Relaxed structures: Pbam Ti9Se2(010) on Fm-3m TaN(100)

2 cells of Ti9Se2(010) on 5 of TaN(100), with [001] along [01-3]; the film is strained by +2.1% and +0.0% in the plane and −0.9% along its normal. The learned potential PET-MAD placed the film on the substrate, for up to three pairs of terminations. DFT then relaxed up to 6 Å on each side of the interface, with the rest of the substrate held and the rest of the film rigid, and the same atoms of each slab alone.

The interface (30 N, 8 Se, 30 Ta and 36 Ti atoms), relaxed in r2SCAN+rVV10:
104
Lattice="3.1032 6.2063 0 -6.2063 3.1032 0 0 0 40.32" pbc="T T F"
N -3.381 3.003 6.633
N -0.277 3.003 6.633
N -3.381 6.106 6.633
N -0.277 6.106 6.633
N 2.826 6.106 6.633
Ta -1.831 1.448 6.995
Ta -4.934 4.551 6.995
Ta -1.831 4.551 6.995
Ta 1.272 4.551 6.995
Ta -1.831 7.654 6.995
Ta -3.341 3.025 8.92
Ta -0.238 3.025 8.92
Ta -3.341 6.128 8.92
Ta -0.238 6.128 8.92
Ta 2.865 6.128 8.92
N -1.789 1.476 9.171
N -4.892 4.58 9.171
N -1.789 4.58 9.171
N 1.314 4.58 9.171
N -1.789 7.683 9.171
N -3.404 3.011 11.175
N -0.301 3.011 11.175
N -3.404 6.114 11.175
N -0.301 6.114 11.175
N 2.802 6.114 11.175
Ta -1.844 1.462 11.386
Ta -4.947 4.565 11.386
Ta -1.844 4.565 11.386
Ta 1.259 4.565 11.386
Ta -1.844 7.668 11.386
Ta -3.04 3.124 13.346
Ta -6.154 3.136 13.376
Ta 0.066 3.12 13.37
Ta -3.072 6.226 13.366
Ta 0.088 6.187 13.369
N -1.505 7.751 13.606
N -1.519 1.57 13.7
N -4.626 4.671 13.745
N -1.524 4.675 13.69
N 1.599 4.659 13.742
N -3.188 3.069 15.563
N -0.028 3.098 15.626
N -0.036 0.027 15.674
N -3.082 6.199 15.71
N -0.037 6.179 15.672
Ta -1.641 7.792 15.754
Ta -1.625 1.531 15.904
Ta -1.614 4.539 15.886
Ta 1.533 4.644 15.999
Ta -4.652 4.685 15.954
Ta -2.941 3.111 17.831
N -1.47 7.734 17.79
Ta 0.127 3.02 17.926
Ta 0.009 6.151 17.939
N -1.545 4.709 18.036
Ta -3.099 9.238 17.977
N -1.505 1.535 18.104
Ta -3.21 6.319 18.097
N -4.594 4.458 18.208
N 1.473 3.539 19.469
Ti -1.562 1.161 20.09
Ti -0.215 4.327 20.224
Ti -4.953 4.856 20.433
Se -1.095 6.72 20.404
Se -2.688 3.507 20.48
Ti -3.639 7.84 20.64
Ti -4.111 2.318 22.123
Ti -2.543 5.453 22.098
Ti 0.385 5.94 22.533
Ti -1.191 2.849 22.56
Ti -0.184 0.493 22.932
Ti 1.316 3.456 23.037
Ti -2.562 7.432 24.047
Ti -4.037 4.247 24.098
Ti -2.776 1.681 24.418
Ti -1.225 4.807 24.409
Ti -0.182 2.34 25.294
Ti 1.37 5.443 25.294
Se -2.563 3.527 26.207
Se -1.011 6.63 26.207
Ti -5.168 2.878 26.38
Ti -3.616 5.981 26.38
Ti -2.06 1.321 27.619
Ti -0.509 4.424 27.619
Se 0.541 1.975 27.794
Se 2.092 5.078 27.794
Ti -3.287 3.898 28.704
Ti -1.735 7.001 28.704
Ti -5.898 3.256 29.567
Ti -4.346 6.359 29.567
Ti -0.924 2.702 29.939
Ti 0.628 5.805 29.939
Ti -3.358 1.982 30.907
Ti -1.806 5.085 30.907
Ti -4.32 4.406 31.513
Ti -2.768 7.509 31.513
Ti -0.95 0.78 31.96
Ti 0.601 3.883 31.96
Ti -1.995 3.241 32.884
Ti -0.444 6.345 32.884
Ti -4.735 2.672 33.537
Ti -3.183 5.775 33.537
Se 0.458 2.014 33.737
Se 2.01 5.118 33.737

The slab of Fm-3m TaN(100) alone (30 N and 30 Ta atoms), relaxed in r2SCAN+rVV10:
60
Lattice="3.1032 6.2063 0 -6.2063 3.1032 0 0 0 25.6" pbc="T T F"
N -3.381 3.003 7.03
N -0.277 3.003 7.03
N -3.381 6.106 7.03
N -0.277 6.106 7.03
N 2.826 6.106 7.03
Ta -1.831 1.448 7.392
Ta -4.934 4.551 7.392
Ta -1.831 4.551 7.392
Ta 1.272 4.551 7.392
Ta -1.831 7.654 7.392
Ta -3.341 3.025 9.317
Ta -0.238 3.025 9.317
Ta -3.341 6.128 9.317
Ta -0.238 6.128 9.317
Ta 2.865 6.128 9.317
N -1.789 1.476 9.568
N -4.892 4.58 9.568
N -1.789 4.58 9.568
N 1.314 4.58 9.568
N -1.789 7.683 9.568
N -3.404 3.011 11.572
N -0.301 3.011 11.572
N -3.404 6.114 11.572
N -0.301 6.114 11.572
N 2.802 6.114 11.572
Ta -1.844 1.462 11.783
Ta -4.947 4.565 11.783
Ta -1.844 4.565 11.783
Ta 1.259 4.565 11.783
Ta -1.844 7.668 11.783
Ta -0.025 0.141 13.756
Ta -3.126 3.246 13.756
Ta -0.024 3.246 13.756
Ta -3.129 6.35 13.756
Ta -0.022 6.35 13.756
N -1.589 1.685 14.106
N -4.694 4.787 14.105
N -1.59 4.79 14.105
N 1.512 4.788 14.106
N -1.59 7.891 14.105
N -0.096 0.081 16.043
N -3.202 3.183 16.043
N -0.098 3.185 16.043
N -3.202 6.286 16.044
N -0.096 6.287 16.043
Ta -1.654 1.627 16.305
Ta -4.758 4.731 16.305
Ta -1.656 4.731 16.305
Ta 1.45 4.729 16.305
Ta -1.656 7.831 16.305
Ta -0.086 0.093 18.239
Ta -3.189 3.192 18.238
Ta -0.088 3.196 18.238
Ta -3.188 6.298 18.239
Ta -0.085 6.297 18.238
N -1.635 1.642 18.648
N -4.738 4.746 18.644
N -1.636 4.746 18.646
N 1.469 4.746 18.645
N -1.636 7.848 18.646

The strained slab of Pbam Ti9Se2(010) alone (8 Se and 36 Ti atoms), relaxed in r2SCAN+rVV10:
44
Lattice="3.1032 6.2063 0 -6.2063 3.1032 0 0 0 26.88" pbc="T T F"
Se -2.822 3.542 6.623
Se -1.271 6.645 6.623
Ti -1.841 1.112 6.901
Ti -0.289 4.215 6.901
Ti -5.312 4.786 7.454
Ti -3.761 7.89 7.454
Ti -4.254 2.318 8.447
Ti -2.702 5.422 8.447
Ti -1.351 2.807 8.954
Ti 0.2 5.91 8.954
Ti -0.38 0.381 9.492
Ti 1.172 3.484 9.492
Ti -4.233 4.247 10.461
Ti -2.682 7.35 10.461
Ti -2.97 1.677 10.839
Ti -1.418 4.78 10.839
Ti -0.376 2.324 11.734
Ti 1.175 5.428 11.734
Se -2.757 3.512 12.647
Se -1.206 6.615 12.647
Ti -5.362 2.862 12.82
Ti -3.811 5.965 12.82
Ti -2.255 1.305 14.059
Ti -0.703 4.408 14.059
Se 0.346 1.96 14.234
Se 1.898 5.063 14.234
Ti -3.481 3.883 15.143
Ti -1.93 6.986 15.143
Ti -6.092 3.241 16.007
Ti -4.541 6.344 16.007
Ti -1.118 2.686 16.379
Ti 0.434 5.79 16.379
Ti -3.552 1.967 17.346
Ti -2.001 5.07 17.346
Ti -4.514 4.391 17.953
Ti -2.963 7.494 17.953
Ti -1.145 0.765 18.4
Ti 0.407 3.868 18.4
Ti -2.19 3.226 19.324
Ti -0.638 6.329 19.324
Ti -4.929 2.657 19.977
Ti -3.377 5.76 19.977
Se 0.264 1.999 20.177
Se 1.815 5.102 20.177
